Relaxed structures: P4/nmm LaCuOS(001) on Pm-3m SrTiO3(100)

1 cell of LaCuOS(001) on 1 of SrTiO3(100), with [010] along [010]; the film is strained by −1.6% and −1.6% in the plane and +1.8% along its normal. The learned potential PET-MAD placed the film on the substrate, for up to three pairs of terminations. DFT then relaxed up to 6 Å on each side of the interface, with the rest of the substrate held and the rest of the film rigid, and the same atoms of each slab alone.

The interface (6 Cu, 6 La, 21 O, 6 S, 5 Sr and 5 Ti atoms), relaxed in r2SCAN+rVV10:
49
Lattice="3.902 0 0 0 3.902 0 0 0 57.6" pbc="T T F"
O 1.989 0.034 6.575
O 0.046 1.979 6.581
Ti 1.89 1.905 6.669
Sr 3.867 3.886 8.409
O 1.97 1.957 8.509
O 1.979 0.001 10.46
Ti 1.908 1.948 10.477
O 0.022 1.952 10.46
Sr 0 0 12.399
O 1.951 1.951 12.399
O 1.951 0 14.35
O 0 1.951 14.35
Ti 1.951 1.951 14.35
Sr 0 0 16.301
O 1.951 1.951 16.301
O 1.951 0 18.252
O 0 1.951 18.252
Ti 1.951 1.951 18.252
Sr 3.901 0.003 20.177
O 1.951 1.948 20.195
O 0 1.952 22.145
Ti 1.95 1.962 22.162
O 1.951 3.9 22.16
Sr 3.901 0.017 24.012
O 1.951 1.937 24.082
Cu 1.949 2.018 26.005
S 3.9 2.072 26.999
La 1.947 0.098 28.727
O 3.898 0.1 30.029
O 1.947 2.05 30.009
La 3.898 2.05 31.313
S 1.947 0.099 32.953
Cu 3.898 0.099 34.332
Cu 1.948 2.05 34.332
S 3.898 2.05 35.712
La 1.947 0.099 37.346
O 3.898 0.099 38.637
O 1.948 2.049 38.639
La 3.898 2.05 39.931
S 1.947 0.099 41.565
Cu 3.898 0.099 42.945
Cu 1.948 2.05 42.944
S 3.898 2.05 44.325
La 1.949 0.098 45.933
O 3.901 0.099 47.236
O 1.95 2.05 47.223
La 3.901 2.049 48.505
S 1.95 0.105 50.255
Cu 0.001 0.088 51.08

The strained slab of P4/nmm LaCuOS(001) alone (6 Cu, 6 La, 6 O and 6 S atoms), relaxed in r2SCAN+rVV10:
24
Lattice="3.902 0 0 0 3.902 0 0 0 38.4" pbc="T T F"
Cu 1.944 2.046 6.727
S 3.895 2.054 7.532
La 1.943 0.099 9.302
O 3.894 0.1 10.603
O 1.943 2.051 10.586
La 3.894 2.051 11.886
S 1.943 0.1 13.518
Cu 3.894 0.099 14.898
Cu 1.944 2.051 14.898
S 3.894 2.05 16.278
La 1.943 0.099 17.912
O 3.894 0.1 19.203
O 1.944 2.05 19.205
La 3.894 2.05 20.497
S 1.943 0.1 22.131
Cu 3.894 0.099 23.511
Cu 1.944 2.051 23.51
S 3.894 2.05 24.891
La 1.945 0.099 26.498
O 3.897 0.099 27.802
O 1.946 2.051 27.789
La 3.897 2.05 29.07
S 1.946 0.105 30.821
Cu 3.899 0.089 31.645

The interface (6 Cu, 6 La, 21 O, 6 S, 5 Sr and 5 Ti atoms), relaxed in r2SCAN+rVV10:
49
Lattice="3.902 0 0 0 3.902 0 0 0 57.6" pbc="T T F"
O 1.948 1.948 6.608
Sr 0.004 0.002 6.817
Ti 1.952 1.952 8.509
O 3.901 1.949 8.554
O 1.95 3.9 8.554
O 1.95 1.949 10.52
Sr 0.002 0.001 10.562
O 1.951 0 12.455
O 0 1.951 12.455
Ti 1.951 1.951 12.455
Sr 0 0 14.406
O 1.951 1.951 14.406
O 1.951 0 16.357
O 0 1.951 16.357
Ti 1.951 1.951 16.357
Sr 0 0 18.308
O 1.951 1.951 18.308
Ti 1.95 1.926 20.248
O 1.951 0.013 20.251
O 0 1.964 20.252
O 1.95 1.977 22.2
Sr 3.901 3.87 22.232
O 1.95 0.055 24.102
Ti 1.949 1.853 24.098
O 3.901 2.003 24.064
Cu 3.899 2.122 25.984
S 1.948 2.099 26.999
La 3.896 0.161 28.693
O 1.946 0.162 29.997
O 3.896 2.112 29.974
La 1.945 2.113 31.28
S 3.895 0.165 32.914
Cu 1.944 0.165 34.294
Cu 3.896 2.116 34.293
S 1.945 2.116 35.674
La 3.895 0.165 37.308
O 1.944 0.165 38.599
O 3.896 2.115 38.601
La 1.945 2.116 39.892
S 3.895 0.165 41.527
Cu 1.944 0.165 42.906
Cu 3.896 2.116 42.906
S 1.945 2.116 44.286
La 3.897 0.164 45.894
O 1.948 0.165 47.198
O 3.899 2.116 47.184
La 1.947 2.115 48.466
S 3.899 0.171 50.217
Cu 1.949 0.154 51.041
